Relaxed structures: Fm-3m NiSi2(110) on Fm-3m CoSi2(110)

1 cell of NiSi2(110) on 1 of CoSi2(110), with [1-10] along [1-10]; the film is strained by −1.2% and −1.2% in the plane and +1.2% along its normal. The learned potential PET-MAD placed the film on the substrate, for up to three pairs of terminations. DFT then relaxed up to 6 Å on each side of the interface, with the rest of the substrate held and the rest of the film rigid, and the same atoms of each slab alone.

The interface (7 Co, 7 Ni and 28 Si atoms), relaxed in r2SCAN+rVV10:
42
Lattice="3.7533 0 0 0 5.3079 0 0 0 38.4" pbc="T T F"
Co 3.749 0.003 6.938
Si 1.874 1.279 7.007
Si 1.873 4.032 7.002
Si 0 1.322 8.781
Co 1.876 2.656 8.808
Si 0 3.993 8.781
Co 3.751 0.001 10.649
Si 1.876 1.327 10.682
Si 1.876 3.986 10.683
Si 0 1.327 12.532
Co 1.877 2.654 12.532
Si 0 3.981 12.532
Si 1.876 1.317 14.4
Si 1.876 3.99 14.4
Co 3.753 5.307 14.407
Si 3.752 1.321 16.257
Co 1.875 2.652 16.295
Si 3.752 3.984 16.256
Si 1.875 1.317 18.107
Si 1.875 3.986 18.108
Co 3.752 5.305 18.197
Si 3.751 1.314 20.002
Si 3.751 3.986 20.001
Ni 1.875 2.65 20.092
Si 1.874 1.323 21.931
Si 1.874 3.976 21.931
Ni 3.751 5.303 21.966
Si 3.751 1.312 23.844
Si 3.75 3.986 23.844
Ni 1.874 2.649 23.858
Si 1.875 1.337 25.761
Si 1.873 3.962 25.76
Ni 3.75 5.304 25.76
Si 3.75 1.324 27.654
Ni 1.873 2.651 27.658
Si 3.751 3.977 27.656
Ni 3.751 5.306 29.471
Si 1.875 1.333 29.624
Si 1.876 3.972 29.622
Ni 1.877 2.654 31.43
Si 0.001 1.238 31.54
Si 0.001 4.069 31.538

The strained slab of Fm-3m NiSi2(110) alone (7 Ni and 14 Si atoms), relaxed in r2SCAN+rVV10:
21
Lattice="3.7533 0 0 0 5.3079 0 0 0 25.6" pbc="T T F"
Si 3.75 1.226 7.025
Si 3.75 4.053 7.026
Ni 1.874 2.64 7.104
Si 1.873 1.321 8.92
Si 1.873 3.958 8.92
Ni 3.75 5.294 9.07
Si 3.749 1.309 10.898
Ni 1.873 2.64 10.88
Si 3.749 3.971 10.898
Si 1.873 1.327 12.803
Si 1.871 3.952 12.802
Ni 3.748 5.294 12.803
Si 3.748 1.314 14.697
Ni 1.871 2.641 14.701
Si 3.749 3.967 14.698
Ni 3.75 5.296 16.513
Si 1.873 1.323 16.666
Si 1.874 3.962 16.664
Ni 1.875 2.644 18.473
Si 3.753 1.228 18.582
Si 3.753 4.059 18.58
